Relaxed structures: Cmc21 Ca3Ti2O7(100) on P63mc GaN(11-20)

1 cell of Ca3Ti2O7(100) on 1 of GaN(11-20), with [010] along [0001]; the film is strained by +1.4% and −4.0% in the plane and +1.4% along its normal. The learned potential PET-MAD placed the film on the substrate, for up to three pairs of terminations. DFT then relaxed up to 6 Å on each side of the interface, with the rest of the substrate held and the rest of the film rigid, and the same atoms of each slab alone.

The interface (12 Ca, 24 Ga, 24 N, 28 O and 8 Ti atoms), relaxed in r2SCAN+rVV10:
96
Lattice="5.1828 0 0 0 5.512 0 0 0 50.4" pbc="T T F"
N 3.25 0.934 6.778
N 0.658 4.575 6.779
Ga 5.057 0.725 7.007
Ga 2.465 4.783 7.005
Ga 2.592 1.857 8.327
Ga 5.181 3.653 8.326
N 0.642 1.835 8.365
N 3.233 3.675 8.365
N 3.223 0.927 9.955
Ga 5.177 0.911 9.983
N 0.632 4.583 9.955
Ga 2.586 4.6 9.982
N 0.639 1.837 11.55
Ga 2.591 1.837 11.55
Ga 0 3.675 11.55
N 3.23 3.675 11.55
Ga 0 0.919 13.141
N 3.23 0.919 13.141
N 0.639 4.593 13.141
Ga 2.591 4.593 13.141
N 0.639 1.837 14.732
Ga 2.591 1.837 14.732
Ga 0 3.675 14.732
N 3.23 3.675 14.732
Ga 0 0.919 16.323
N 3.23 0.919 16.323
N 0.639 4.593 16.323
Ga 2.591 4.593 16.323
N 0.639 1.837 17.914
Ga 2.591 1.837 17.914
Ga 0 3.675 17.914
N 3.23 3.675 17.914
N 3.23 0.915 19.505
Ga 5.181 0.919 19.497
N 0.638 4.597 19.505
Ga 2.589 4.592 19.5
N 0.638 1.843 21.072
Ga 2.588 1.836 21.09
N 3.23 3.671 21.08
Ga 5.181 3.677 21.092
N 3.234 0.897 22.695
Ga 5.181 0.93 22.669
N 0.647 4.617 22.692
Ga 2.595 4.582 22.683
N 0.641 1.87 24.187
Ga 2.532 1.889 24.191
N 3.252 3.647 24.21
Ga 5.146 3.633 24.204
O 2.774 1.224 26.078
O 0.414 4.307 26.051
Ca 0.199 1.12 26.27
Ca 2.734 4.278 26.308
O 4.434 2.506 27.841
Ti 2.854 1.443 28.031
Ti 0.201 4.14 28.042
O 3.932 5.282 27.971
O 1.832 3.024 28.218
O 1.348 0.239 28.269
O 3.176 1.324 29.976
Ca 0.308 1.625 29.958
O 5.137 4.016 29.976
Ca 2.797 4.417 29.963
O 1.312 0.261 31.626
O 1.813 3.015 31.625
Ti 2.858 1.348 31.915
Ti 0.272 4.104 31.915
O 4.397 2.53 32.155
O 3.912 5.285 32.153
Ca 0.258 1.117 33.681
Ca 2.871 3.872 33.681
O 2.564 1.495 33.846
O 0.563 4.251 33.846
O 5.154 1.498 35.93
O 3.156 4.253 35.93
Ca 2.849 1.114 36.096
Ca 0.279 3.87 36.096
O 1.808 2.529 37.621
O 1.322 5.285 37.62
Ti 0.265 1.345 37.86
Ti 2.862 4.1 37.861
O 3.905 0.261 38.152
O 4.407 3.017 38.151
O 0.621 1.278 39.794
Ca 2.904 1.647 39.786
O 2.508 4.035 39.794
Ca 0.227 4.403 39.784
O 3.873 0.296 41.459
O 4.438 3.051 41.459
Ti 0.27 1.331 41.757
Ti 2.863 4.087 41.757
O 1.84 2.494 41.988
O 1.288 5.25 41.988
Ca 2.904 1.067 43.453
Ca 0.229 3.823 43.453
O 5.148 1.517 43.635
O 3.165 4.272 43.636

The strained slab of Cmc21 Ca3Ti2O7(100) alone (12 Ca, 28 O and 8 Ti atoms), relaxed in r2SCAN+rVV10:
48
Lattice="5.1828 0 0 0 5.512 0 0 0 30.72" pbc="T T F"
O 2.558 1.52 6.607
O 0.573 4.276 6.607
Ca 0.312 1.069 6.79
Ca 2.821 3.824 6.791
O 4.442 2.487 8.261
O 3.872 5.243 8.261
Ti 2.863 1.335 8.489
Ti 0.271 4.091 8.489
O 1.28 0.304 8.786
O 1.851 3.06 8.786
O 3.211 1.286 10.447
O 5.103 4.041 10.447
Ca 0.318 1.659 10.461
Ca 2.815 4.414 10.462
O 1.314 0.265 12.098
O 1.814 3.019 12.097
Ti 2.86 1.353 12.387
Ti 0.274 4.109 12.387
O 4.398 2.534 12.627
O 3.913 5.289 12.624
Ca 0.259 1.121 14.153
Ca 2.872 3.876 14.153
O 2.565 1.499 14.318
O 0.565 4.255 14.318
O 5.156 1.502 16.401
O 3.157 4.257 16.402
Ca 2.851 1.118 16.568
Ca 0.28 3.874 16.568
O 1.809 2.533 18.093
O 1.323 5.289 18.092
Ti 0.266 1.35 18.332
Ti 2.864 4.104 18.332
O 3.907 0.265 18.624
O 4.409 3.021 18.623
O 0.623 1.282 20.266
Ca 2.906 1.651 20.258
O 2.509 4.039 20.266
Ca 0.229 4.407 20.256
O 3.875 0.3 21.931
O 4.439 3.055 21.931
Ti 0.271 1.335 22.228
Ti 2.865 4.091 22.229
O 1.842 2.498 22.46
O 1.29 5.254 22.46
Ca 2.905 1.071 23.925
Ca 0.23 3.827 23.925
O 5.149 1.521 24.107
O 3.167 4.276 24.108
